Relaxed structures: I4/mmm HfH2(101) on Cm ScAl3N4(010) [wurtzite (11-20)]

6 cells of HfH2(101) on 1 of ScAl3N4(010), with [10-1] along [001]; the film is strained by +1.3% and −2.3% in the plane and +0.5% along its normal. The learned potential PET-MAD placed the film on the substrate, for up to three pairs of terminations. DFT then relaxed up to 6 Å on each side of the interface, with the rest of the substrate held and the rest of the film rigid, and the same atoms of each slab alone.

The interface (36 Al, 48 H, 24 Hf, 48 N and 12 Sc atoms), relaxed in r2SCAN+rVV10:
168
Lattice="5.592 0 0 0.0003 10.1111 0 0 0 43.2" pbc="T T F"
Sc 2.716 4.989 7.027
N 4.553 9.406 7.109
N 4.642 4.471 7.311
N 2.858 1.934 7.394
N 2.779 6.927 7.388
Al 3.014 0.13 7.478
Al 4.407 7.66 7.512
Al 4.484 2.709 7.605
N 1.727 4.414 8.722
Sc 0.026 10.06 8.704
Al 1.829 2.548 8.848
Al 5.574 5.096 8.801
Al 1.869 7.601 8.844
N 2.005 9.515 8.842
N 0.006 2.033 8.899
N 0.002 7.06 8.856
Al 2.841 0.035 10.448
N 4.776 4.523 10.445
Sc 2.772 5.04 10.38
N 4.581 9.48 10.38
N 2.82 2.008 10.453
Al 4.686 2.615 10.49
N 2.784 7.117 10.468
Al 4.636 7.603 10.473
N 0.002 2.079 12.034
Al 1.863 2.544 12.034
N 1.758 4.414 12.034
Al 0.037 5.108 12.034
N 0.039 7.068 12.034
Al 1.907 7.681 12.034
N 1.998 9.583 12.034
Sc 0.002 10.11 12.034
Al 2.833 0.052 13.635
N 2.835 2.012 13.635
Al 4.702 2.625 13.635
N 4.794 4.527 13.635
Sc 2.797 5.054 13.635
N 2.798 7.134 13.635
Al 4.659 7.6 13.635
N 4.554 9.47 13.635
N 0.002 2.079 15.235
Al 1.863 2.544 15.235
N 1.758 4.414 15.235
Al 0.037 5.108 15.235
N 0.039 7.068 15.235
Al 1.907 7.681 15.235
N 1.998 9.583 15.235
Sc 0.002 10.11 15.235
Al 2.833 0.052 16.836
N 2.835 2.012 16.836
Al 4.702 2.625 16.836
N 4.794 4.527 16.836
Sc 2.797 5.054 16.836
N 2.798 7.134 16.836
Al 4.659 7.6 16.836
N 4.554 9.47 16.836
N 0.002 2.079 18.437
Al 1.863 2.544 18.437
N 1.758 4.414 18.437
Al 0.037 5.108 18.437
N 0.039 7.068 18.437
Al 1.907 7.681 18.437
N 1.998 9.583 18.437
Sc 0.002 10.11 18.437
Al 2.829 0.045 20.035
Al 4.685 2.632 20.034
N 4.777 4.523 20.041
N 2.801 7.101 20.003
Al 4.651 7.584 20.003
N 4.55 9.464 20.017
N 2.812 2.021 20.058
Sc 2.773 5.026 20.107
Sc 0.013 0.047 21.584
N 5.56 2.119 21.641
N 0.046 7.004 21.556
Al 1.892 7.627 21.584
N 1.978 9.548 21.621
Al 1.832 2.566 21.663
Al 0.018 5.059 21.663
N 1.774 4.427 21.792
N 2.843 6.968 23.101
Al 4.629 7.581 23.055
N 4.529 9.422 23.07
Al 2.86 0.06 23.183
N 2.781 2.03 23.27
Al 4.675 2.54 23.314
N 4.767 4.499 23.312
Sc 2.739 4.916 23.541
N 0.118 7.285 24.604
Al 1.986 7.582 24.641
N 5.558 1.648 24.699
N 2.184 9.446 24.75
Sc 0.057 9.709 24.709
Al 1.641 2.35 24.824
Al 5.521 5.407 24.787
N 1.508 4.328 25.35
H 3.616 1.141 26.439
H 3.644 7.666 26.352
H 3.815 4.213 26.564
H 0.693 9.44 26.653
H 0.878 6.03 26.773
Hf 2.705 9.446 26.777
H 0.907 2.626 26.866
Hf 2.804 5.942 26.99
Hf 5.502 7.645 27.028
Hf 5.448 1.063 27.201
Hf 2.778 2.697 27.349
Hf 0.056 4.325 27.274
H 1.904 7.701 27.8
H 1.855 0.941 27.898
H 4.651 5.996 27.909
H 4.593 9.389 27.874
H 4.673 2.708 27.967
H 1.937 4.393 27.994
H 2.859 6.03 29.162
H 0.041 7.695 29.157
H 2.824 9.372 29.169
H 0.043 0.938 29.258
H 0.075 4.343 29.314
H 2.864 2.631 29.351
Hf 1.949 0.917 29.938
Hf 4.74 6.033 29.933
Hf 1.949 7.7 29.858
Hf 4.721 9.355 29.885
Hf 4.763 2.635 29.999
Hf 1.975 4.368 29.973
H 3.88 0.933 30.642
H 1.082 6.036 30.63
H 3.861 7.696 30.62
H 1.068 9.352 30.613
H 1.11 2.64 30.653
H 3.896 4.336 30.654
H 2.17 0.942 31.998
H 4.966 2.627 31.998
H 2.171 4.312 31.998
H 4.967 5.998 31.998
H 2.171 7.683 31.998
H 4.967 9.368 31.998
Hf 4.09 0.942 32.674
Hf 1.294 2.628 32.674
Hf 4.09 4.313 32.674
Hf 1.294 5.998 32.674
Hf 4.09 7.683 32.674
Hf 1.294 9.368 32.674
H 0.416 0.944 33.424
H 3.212 2.63 33.424
H 0.416 4.315 33.424
H 3.213 6 33.424
H 0.417 7.685 33.424
H 3.213 9.37 33.424
H 4.33 0.941 34.742
H 1.534 2.626 34.742
H 4.33 4.311 34.742
H 1.534 5.996 34.742
H 4.33 7.681 34.742
H 1.534 9.367 34.742
Hf 0.666 0.939 35.444
Hf 3.462 2.624 35.444
Hf 0.666 4.309 35.444
Hf 3.462 5.994 35.444
Hf 0.666 7.68 35.444
Hf 3.462 9.365 35.444
H 2.554 0.943 36.257
H 5.35 2.628 36.257
H 2.554 4.314 36.257
H 5.35 5.999 36.257
H 2.554 7.684 36.257
H 5.351 9.369 36.257

The strained slab of I4/mmm HfH2(101) alone (48 H and 24 Hf atoms), relaxed in r2SCAN+rVV10:
72
Lattice="5.592 0 0 0.0003 10.1111 0 0 0 23.04" pbc="T T F"
H 3.242 0.935 6.58
H 0.446 2.621 6.58
H 3.243 4.306 6.58
H 0.447 5.991 6.58
H 3.243 7.676 6.58
H 0.447 9.361 6.58
Hf 5.122 0.935 7.44
Hf 2.326 2.621 7.441
Hf 5.122 4.306 7.441
Hf 2.326 5.991 7.441
Hf 5.122 7.676 7.441
Hf 2.326 9.361 7.44
H 1.467 0.935 8.08
H 4.263 2.62 8.08
H 1.467 4.305 8.08
H 4.263 5.99 8.08
H 1.467 7.676 8.08
H 4.263 9.361 8.08
H 5.395 0.932 9.417
H 2.599 2.617 9.417
H 5.395 4.302 9.417
H 2.599 5.987 9.417
H 5.395 7.673 9.417
H 2.599 9.358 9.417
Hf 1.753 0.931 10.159
Hf 4.549 2.616 10.159
Hf 1.754 4.301 10.159
Hf 4.55 5.987 10.159
Hf 1.754 7.672 10.159
Hf 4.55 9.357 10.159
H 3.688 0.931 10.843
H 0.892 2.616 10.843
H 3.688 4.301 10.843
H 0.893 5.986 10.843
H 3.689 7.671 10.843
H 0.892 9.357 10.843
H 2.058 0.926 12.193
H 4.854 2.611 12.193
H 2.059 4.296 12.193
H 4.855 5.981 12.193
H 2.059 7.667 12.193
H 4.855 9.352 12.193
Hf 3.978 0.926 12.869
Hf 1.182 2.611 12.869
Hf 3.978 4.296 12.869
Hf 1.182 5.982 12.869
Hf 3.978 7.667 12.869
Hf 1.182 9.352 12.869
H 0.304 0.928 13.619
H 3.101 2.613 13.619
H 0.305 4.299 13.619
H 3.101 5.984 13.619
H 0.305 7.669 13.619
H 3.101 9.354 13.619
H 4.218 0.924 14.937
H 1.422 2.61 14.937
H 4.218 4.295 14.937
H 1.422 5.98 14.937
H 4.218 7.665 14.937
H 1.422 9.35 14.937
Hf 0.554 0.923 15.639
Hf 3.35 2.608 15.639
Hf 0.554 4.293 15.639
Hf 3.35 5.978 15.639
Hf 0.554 7.663 15.639
Hf 3.35 9.349 15.639
H 2.442 0.927 16.451
H 5.238 2.612 16.451
H 2.442 4.297 16.451
H 5.238 5.982 16.451
H 2.443 7.668 16.451
H 5.239 9.353 16.451
